Relaxed structures: P63/mmc GaSe(0001) on P63/mmc Al5C3N(0001)

3 cells of GaSe(0001) on 4 of Al5C3N(0001), with [01-10] along [11-20]; the film is strained by +2.1% and +2.1% in the plane and −0.9% along its normal. The learned potential PET-MAD placed the film on the substrate, for up to three pairs of terminations. DFT then relaxed up to 6 Å on each side of the interface, with the rest of the substrate held and the rest of the film rigid, and the same atoms of each slab alone.

The interface (40 Al, 24 C, 18 Ga, 8 N and 18 Se atoms), relaxed in r2SCAN+rVV10:
108
Lattice="6.6445 0 0 -3.3223 5.7543 0 0 0 56" pbc="T T F"
N -1.659 2.874 6.684
N 1.663 2.874 6.684
N -3.32 5.751 6.684
N 0.002 5.751 6.684
Al 1.663 0.956 6.823
Al 4.985 0.956 6.823
Al 0.001 3.833 6.823
Al 3.324 3.833 6.823
Al 1.662 2.873 8.714
Al 4.985 2.873 8.714
Al 0.001 5.75 8.714
Al 3.324 5.75 8.714
C 1.663 0.955 9.034
C 4.985 0.955 9.034
C 0.002 3.832 9.034
C 3.324 3.832 9.034
Al 1.661 0.959 10.946
Al 4.984 0.959 10.946
Al 0 3.836 10.946
Al 3.322 3.836 10.946
C 0 0 11.936
C 3.322 0 11.936
C -1.661 2.877 11.936
C 1.661 2.877 11.936
Al 0 1.918 12.927
Al 3.322 1.918 12.927
Al -1.661 4.795 12.927
Al 1.661 4.795 12.927
C 0 1.918 14.843
C 3.322 1.918 14.843
C -1.661 4.795 14.843
C 1.661 4.795 14.843
Al 0 0 15.135
Al 3.322 0 15.135
Al -1.661 2.877 15.135
Al 1.661 2.877 15.135
N 0 0 17.125
N 3.322 0 17.125
Al 0 1.918 17.125
Al 3.322 1.918 17.125
N -1.661 2.877 17.125
N 1.661 2.877 17.125
Al -1.661 4.795 17.125
Al 1.661 4.795 17.125
Al 0 0 19.115
Al 3.322 0 19.115
Al -1.661 2.877 19.115
Al 1.661 2.877 19.115
C 0 1.918 19.407
C 3.322 1.918 19.407
C -1.661 4.795 19.407
C 1.661 4.795 19.407
Al 0.001 1.919 21.324
Al 3.322 1.916 21.322
Al -1.662 4.795 21.323
Al 1.659 4.796 21.322
C 3.323 0.001 22.315
C -1.661 2.877 22.315
C 1.657 2.875 22.316
C -3.322 5.754 22.316
Al 1.665 0.955 23.32
Al 4.984 0.959 23.316
Al -0.002 3.843 23.32
Al 3.316 3.831 23.307
C 3.313 3.829 25.24
C 1.662 0.954 25.259
C 4.989 0.962 25.253
C -0.004 3.843 25.259
Al 3.328 0.005 25.513
Al 1.653 2.874 25.487
Al 4.98 2.88 25.476
Al 3.323 5.747 25.477
Se 3.804 0.375 28.76
Se 0.491 2.304 28.757
Se 3.824 4.221 28.775
Ga 6.03 0.384 29.884
Ga 2.701 2.299 29.885
Ga -0.611 4.218 29.895
Ga 6.027 0.385 32.32
Ga 2.708 2.301 32.32
Ga -0.613 4.218 32.324
Se 3.815 0.383 33.441
Se 0.492 2.301 33.441
Se 3.815 4.219 33.441
Se 6.033 0.384 36.686
Se 2.711 2.302 36.686
Se -0.611 4.22 36.686
Ga 3.818 0.383 37.813
Ga 0.496 2.301 37.813
Ga 3.818 4.219 37.813
Ga 3.815 0.384 40.249
Ga 0.493 2.303 40.249
Ga 3.815 4.221 40.249
Se 6.031 0.385 41.376
Se 2.708 2.303 41.376
Se -0.614 4.221 41.376
Se 3.816 0.386 44.622
Se 0.494 2.304 44.622
Se 3.816 4.222 44.622
Ga 6.032 0.386 45.747
Ga 2.709 2.304 45.747
Ga -0.613 4.222 45.747
Ga 6.03 0.383 48.191
Ga 2.707 2.301 48.191
Ga -0.615 4.219 48.191
Se 3.816 0.384 49.32
Se 0.493 2.302 49.32
Se 3.816 4.22 49.32

The strained slab of P63/mmc GaSe(0001) alone (18 Ga and 18 Se atoms), relaxed in r2SCAN+rVV10:
36
Lattice="6.6445 0 0 -3.3223 5.7543 0 0 0 33.6" pbc="T T F"
Se 3.815 0.381 6.511
Se 0.493 2.3 6.511
Se 3.815 4.218 6.511
Ga 6.029 0.381 7.64
Ga 2.706 2.299 7.64
Ga -0.616 4.217 7.64
Ga 6.03 0.384 10.084
Ga 2.708 2.302 10.084
Ga -0.614 4.221 10.084
Se 3.815 0.385 11.21
Se 0.493 2.303 11.21
Se 3.815 4.221 11.21
Se 6.034 0.385 14.454
Se 2.711 2.304 14.454
Se -0.611 4.222 14.454
Ga 3.819 0.385 15.582
Ga 0.496 2.303 15.582
Ga 3.819 4.221 15.582
Ga 3.816 0.386 18.018
Ga 0.493 2.304 18.018
Ga 3.816 4.223 18.018
Se 6.031 0.387 19.145
Se 2.709 2.305 19.145
Se -0.613 4.223 19.145
Se 3.816 0.388 22.391
Se 0.494 2.306 22.391
Se 3.816 4.224 22.391
Ga 6.032 0.388 23.516
Ga 2.71 2.306 23.516
Ga -0.613 4.224 23.516
Ga 6.03 0.384 25.96
Ga 2.708 2.303 25.96
Ga -0.615 4.221 25.96
Se 3.816 0.385 27.089
Se 0.494 2.304 27.089
Se 3.816 4.222 27.089

The interface (40 Al, 24 C, 18 Ga, 8 N and 18 Se atoms), relaxed in r2SCAN+rVV10:
108
Lattice="6.6445 0 0 -3.3223 5.7543 0 0 0 56" pbc="T T F"
Al 1.66 2.876 6.636
Al 4.983 2.876 6.636
Al -0.001 5.753 6.636
Al 3.322 5.753 6.636
C 0 1.917 6.879
C 3.322 1.917 6.879
C -1.662 4.794 6.879
C 1.661 4.794 6.879
Al 0.003 1.916 8.821
Al 3.326 1.916 8.821
Al -1.658 4.793 8.821
Al 1.665 4.793 8.821
C -1.66 2.875 9.828
C 1.662 2.875 9.828
C -3.322 5.753 9.828
C 0.001 5.753 9.828
Al 1.661 0.958 10.812
Al 4.984 0.958 10.812
Al 0 3.835 10.812
Al 3.323 3.835 10.812
C 1.661 0.959 12.726
C 4.983 0.959 12.726
C 0 3.836 12.726
C 3.322 3.836 12.726
Al 0 0 13.018
Al 3.322 0 13.018
Al -1.661 2.877 13.018
Al 1.661 2.877 13.018
N 0 0 15.008
N 3.322 0 15.008
Al 1.661 0.959 15.008
Al 4.983 0.959 15.008
N -1.661 2.877 15.008
N 1.661 2.877 15.008
Al 0 3.836 15.008
Al 3.322 3.836 15.008
Al 0 0 16.999
Al 3.322 0 16.999
Al -1.661 2.877 16.999
Al 1.661 2.877 16.999
C 1.661 0.959 17.291
C 4.983 0.959 17.291
C 0 3.836 17.291
C 3.322 3.836 17.291
Al 1.661 0.959 19.206
Al 4.983 0.959 19.206
Al 0 3.836 19.206
Al 3.322 3.836 19.206
C 0 0 20.198
C 3.322 0 20.198
C -1.661 2.877 20.198
C 1.661 2.877 20.198
Al 0.001 1.918 21.193
Al 3.323 1.92 21.193
Al -1.662 4.795 21.193
Al 1.663 4.795 21.193
C 0.003 1.919 23.106
C 3.324 1.921 23.107
C -1.662 4.795 23.107
C 1.664 4.796 23.107
Al 0.001 0.004 23.42
Al 3.323 0.001 23.415
Al -1.655 2.876 23.42
Al 1.66 2.877 23.42
Al 0.003 1.919 25.335
Al 3.325 1.92 25.301
Al -1.66 4.796 25.301
Al 1.663 4.796 25.302
N 0.001 0 25.446
N 3.323 0.002 25.426
N -1.658 2.878 25.447
N 1.664 2.879 25.447
Se 0.106 1.879 28.785
Se 3.431 3.801 28.784
Se 0.109 5.715 28.82
Ga 2.321 1.889 29.916
Ga -1.005 3.792 29.919
Ga 2.329 5.714 29.921
Ga 2.32 1.883 32.352
Ga -1.001 3.796 32.353
Ga 2.326 5.717 32.354
Se 0.107 1.88 33.474
Se 3.43 3.798 33.474
Se 0.107 5.717 33.474
Se 2.326 1.881 36.719
Se -0.996 3.799 36.719
Se 2.326 5.717 36.719
Ga 0.111 1.88 37.846
Ga 3.433 3.798 37.846
Ga 0.111 5.716 37.846
Ga 0.108 1.882 40.283
Ga 3.43 3.8 40.283
Ga 0.108 5.718 40.283
Se 2.324 1.883 41.409
Se -0.999 3.801 41.409
Se 2.324 5.719 41.409
Se 0.109 1.884 44.656
Se 3.431 3.802 44.656
Se 0.109 5.72 44.656
Ga 2.324 1.884 45.781
Ga -0.998 3.802 45.781
Ga 2.324 5.72 45.781
Ga 2.322 1.88 48.225
Ga -1 3.798 48.225
Ga 2.322 5.716 48.225
Se 0.109 1.881 49.354
Se 3.431 3.799 49.354
Se 0.109 5.717 49.354
